Relaxed structures from a DFT study of one Ni atom on free-standing monolayer 1H-WS2 with a vacancy of one W and three of its S neighbours (cut from the upper face)

They can include metastable forms and reference structures, such as a clean host or a free molecule. Learned potentials proposed many of the starting structures, and made any amorphous part.

A slab (NiS51W26, net moment 2 μB), relaxed in r2SCAN+rVV10:
78
Lattice="14.2655 8.2362 0 -14.2655 8.2362 0 0 0 17" pbc="T T F"
S -1.595 4.585 6.898
S 1.611 4.567 6.933
S 7.886 4.566 6.944
S 9.422 7.326 6.861
S 11.08 10.073 6.867
S -3.187 12.78 6.884
S 0.052 12.888 6.93
S -1.613 15.538 6.856
S -7.954 4.606 7.023
S -4.777 4.578 6.986
S 4.739 4.577 6.978
S -9.564 7.328 7.009
S -6.361 7.32 7
S -3.185 7.324 6.97
S -0.002 7.339 6.953
S 3.163 7.341 6.976
S 6.307 7.344 6.968
S -11.101 10.012 6.976
S -7.945 10.065 6.986
S -4.774 10.057 6.968
S -1.584 10.084 6.951
S 1.579 10.1 6.969
S 4.745 10.103 6.993
S 7.91 10.103 6.978
S 3.157 12.89 6.987
S 0.078 1.56 7.205
W 11.064 8.182 8.335
W -1.534 2.744 8.38
W -1.639 13.777 8.385
W -4.723 2.727 8.515
W 1.589 2.784 8.484
W 4.74 2.756 8.548
W -3.162 5.476 8.522
W -0.001 5.474 8.492
W 3.154 5.504 8.54
W 6.328 5.507 8.524
W 9.505 5.505 8.46
Ni 13.705 8.126 8.506
W -4.762 8.24 8.546
W -1.591 8.25 8.515
W 1.574 8.258 8.529
W 4.739 8.26 8.546
W 7.919 8.253 8.511
W -6.349 10.989 8.531
W -3.177 10.998 8.506
W -0.019 11.029 8.509
W 3.149 11.025 8.541
W 1.571 13.782 8.548
W -9.553 5.527 8.583
W -6.343 5.497 8.57
W -7.942 8.245 8.56
W -11.104 8.264 8.595
W 6.335 11 8.564
S -13.067 7.567 9.638
S -1.543 4.486 10.032
S 9.586 7.326 10.007
S 11.289 9.942 9.985
S -3.156 12.899 10.021
S -0.087 12.935 10.049
S 3.083 1.882 10.111
S -4.721 4.545 10.099
S -7.941 4.592 10.133
S 1.535 4.568 10.085
S 4.75 4.595 10.101
S 7.943 4.606 10.065
S -6.341 7.334 10.124
S -3.157 7.312 10.089
S -0.014 7.31 10.066
S 3.148 7.338 10.102
S 6.346 7.338 10.091
S -9.556 7.378 10.144
S -7.933 10.09 10.109
S -4.748 10.092 10.092
S -1.589 10.096 10.075
S 1.547 10.104 10.084
S 4.732 10.092 10.114
S 7.961 10.064 10.096
S 3.081 12.857 10.124

A slab (NiS51W26, net moment 2 μB), relaxed in r2SCAN+rVV10:
78
Lattice="14.2655 8.2362 0 -14.2655 8.2362 0 0 0 17" pbc="T T F"
Ni -1.453 0.838 6.769
S -3.281 1.894 6.784
S -1.586 4.729 6.89
S 9.377 7.245 6.89
S 0.226 1.914 6.989
S 1.686 4.688 6.984
S -11.035 10.032 7.018
S -3.217 12.667 6.984
S 0.06 12.776 7.018
S -1.543 15.319 6.99
S -7.944 4.586 7.112
S -4.779 4.584 7.056
S 4.768 4.576 7.081
S -9.537 7.308 7.07
S -6.352 7.303 7.1
S -3.186 7.345 7.075
S 6.312 7.322 7.075
S 0.024 7.388 7.055
S 3.199 7.366 7.091
S -7.923 10.044 7.088
S -4.78 10.019 7.091
S -1.579 10.054 7.081
S 1.605 10.074 7.088
S 4.764 10.085 7.1
S 7.906 10.082 7.056
S -6.387 12.757 7.054
S 3.167 12.84 7.07
W -1.468 2.894 8.289
W 11.025 8.06 8.288
W 1.639 2.87 8.477
W -1.667 13.617 8.477
W -4.703 2.715 8.556
W -3.148 5.48 8.59
W 0.023 5.513 8.55
W 3.195 5.529 8.641
W 6.342 5.487 8.636
W -1.581 8.235 8.636
W 7.945 8.222 8.59
W -11.116 8.25 8.603
W -3.191 10.94 8.641
W -9.51 10.977 8.634
W 0.004 10.983 8.634
W -4.763 13.695 8.55
W 1.562 13.737 8.603
W -9.554 5.516 8.655
W -6.335 5.479 8.659
W -7.939 8.223 8.652
W -4.767 8.213 8.666
W 1.603 8.256 8.652
W 4.769 8.257 8.665
W -6.349 10.956 8.652
W 3.174 11 8.652
W 6.353 10.983 8.659
S -13.224 7.635 9.264
S -2.872 1.658 9.861
S 3.041 1.847 10.14
S -1.514 4.476 10.069
S 1.551 4.574 10.143
S 9.632 7.309 10.069
S -3.186 12.841 10.143
S -0.079 12.914 10.14
S -4.693 4.507 10.162
S -7.939 4.583 10.219
S 4.763 4.572 10.207
S -6.353 7.298 10.231
S -3.153 7.275 10.197
S 0.006 7.294 10.177
S 3.182 7.337 10.227
S 6.388 7.328 10.197
S -9.6 7.375 10.201
S -4.764 10.048 10.227
S 8.016 10.046 10.162
S -7.946 10.058 10.214
S -1.578 10.061 10.207
S 1.581 10.088 10.214
S 4.768 10.089 10.231
S -6.315 12.82 10.177
S 3.078 12.862 10.201

A slab (NiS51W26), relaxed in r2SCAN+rVV10:
78
Lattice="14.2655 8.2362 0 -14.2655 8.2362 0 0 0 17" pbc="T T F"
S -3.17 1.836 6.871
S -1.591 4.562 6.905
S 1.619 4.557 6.932
S 7.912 4.568 6.936
S 9.495 7.338 6.873
S -1.576 10.069 6.95
S -3.163 12.775 6.883
S 0.053 12.852 6.942
S -1.527 15.52 6.868
S -7.954 4.599 7.008
S -4.769 4.573 6.976
S 4.749 4.568 6.966
S -9.588 7.32 7.003
S -6.367 7.315 6.986
S -3.18 7.315 6.96
S 0.006 7.321 6.952
S 3.178 7.331 6.967
S 6.336 7.337 6.956
S -11.111 9.992 6.966
S -7.944 10.059 6.972
S -4.763 10.052 6.958
S 1.591 10.082 6.965
S 4.752 10.096 6.983
S 7.926 10.094 6.968
S 3.143 12.887 6.993
S 0.093 1.52 7.284
Ni 0.044 16.003 8.234
W -1.567 2.725 8.398
W 11.123 8.211 8.356
W -1.626 13.749 8.405
W -4.718 2.726 8.511
W 4.741 2.742 8.534
W 1.612 2.779 8.492
W -3.158 5.475 8.517
W 0.007 5.461 8.493
W 3.169 5.496 8.531
W 6.344 5.499 8.511
W -7.953 8.239 8.545
W -4.761 8.232 8.532
W -1.587 8.234 8.512
W 1.587 8.243 8.523
W 4.76 8.249 8.532
W 7.949 8.24 8.502
W -6.342 10.984 8.517
W -3.166 10.988 8.504
W -0.003 11.003 8.513
W 3.155 11.011 8.54
W -4.731 13.738 8.457
W -9.552 5.518 8.573
W -6.344 5.491 8.554
W -11.143 8.234 8.596
W 6.342 10.992 8.55
W 1.578 13.791 8.567
S -12.934 7.47 9.934
S -1.55 4.487 10.035
S 9.614 7.326 10.005
S 11.26 9.949 10.007
S -3.149 12.878 10.028
S 3.09 1.858 10.107
S -4.725 4.548 10.089
S -7.935 4.585 10.12
S 1.557 4.567 10.084
S 4.764 4.583 10.087
S 7.958 4.601 10.052
S -6.348 7.329 10.106
S -3.161 7.306 10.082
S -0.005 7.298 10.063
S 3.171 7.329 10.091
S 6.369 7.328 10.077
S -9.558 7.367 10.132
S -7.931 10.085 10.093
S -4.749 10.08 10.079
S -1.585 10.075 10.072
S 1.566 10.081 10.085
S 4.748 10.078 10.102
S 7.966 10.056 10.083
S 3.106 12.837 10.128
S -0.068 12.891 10.051

A slab (NiS51W26, net moment 2 μB), relaxed in r2SCAN+rVV10:
78
Lattice="14.2655 8.2362 0 -14.2655 8.2362 0 0 0 17" pbc="T T F"
S 0.012 1.898 6.823
S -1.638 15.513 6.823
S -3.203 1.85 6.874
S 3.198 1.845 6.942
S -1.605 4.64 6.915
S 1.626 4.605 6.94
S 9.445 7.306 6.915
S -3.175 12.763 6.94
S 0.001 12.781 6.942
S -7.913 4.569 7.042
S -4.758 4.576 7.02
S 4.77 4.562 7.033
S -9.471 7.33 6.987
S -6.32 7.317 7.049
S -3.168 7.336 7.036
S 3.182 7.324 7.044
S 6.329 7.312 7.036
S 0.014 7.35 7.018
S -7.916 10.06 7.049
S -4.752 10.055 7.044
S -1.565 10.061 7.033
S 1.596 10.063 7.049
S 4.769 10.051 7.049
S 7.924 10.07 7.02
S -6.358 12.786 7.018
S 3.182 12.774 6.987
S -12.965 7.486 7.614
Ni -0.511 0.295 8.141
W -1.527 2.763 8.366
W 1.545 2.754 8.411
W 11.109 8.178 8.366
W -1.612 13.758 8.411
W -4.712 2.721 8.544
W 0.007 5.47 8.52
W -11.029 8.264 8.491
W -4.733 13.732 8.52
W 1.594 13.656 8.491
W -9.528 5.501 8.573
W -6.322 5.483 8.603
W -3.155 5.476 8.566
W 3.168 5.473 8.581
W 6.347 5.482 8.596
W -7.913 8.222 8.609
W -4.742 8.234 8.616
W -1.574 8.235 8.596
W 1.594 8.233 8.604
W 4.764 8.226 8.616
W 7.946 8.231 8.566
W -9.53 10.967 8.584
W -6.333 10.977 8.604
W -3.155 10.993 8.581
W 0.003 11.006 8.584
W 3.189 10.978 8.609
W 6.356 10.97 8.603
S -2.958 1.708 9.985
S 3.001 1.772 10.084
S -4.711 4.53 10.139
S -1.526 4.463 10.051
S 1.533 4.483 10.076
S -7.933 4.581 10.146
S -9.56 7.325 10.139
S 0.006 7.275 10.135
S 9.637 7.327 10.051
S 7.987 10.052 10.139
S -6.297 12.831 10.135
S -3.116 12.904 10.076
S 3.142 12.854 10.139
S -0.034 12.989 10.084
S 4.745 4.553 10.153
S -6.328 7.31 10.177
S -3.145 7.293 10.158
S 3.167 7.292 10.168
S 6.378 7.314 10.158
S -7.942 10.062 10.162
S -4.731 10.085 10.168
S -1.57 10.087 10.153
S 1.581 10.083 10.162
S 4.771 10.062 10.177
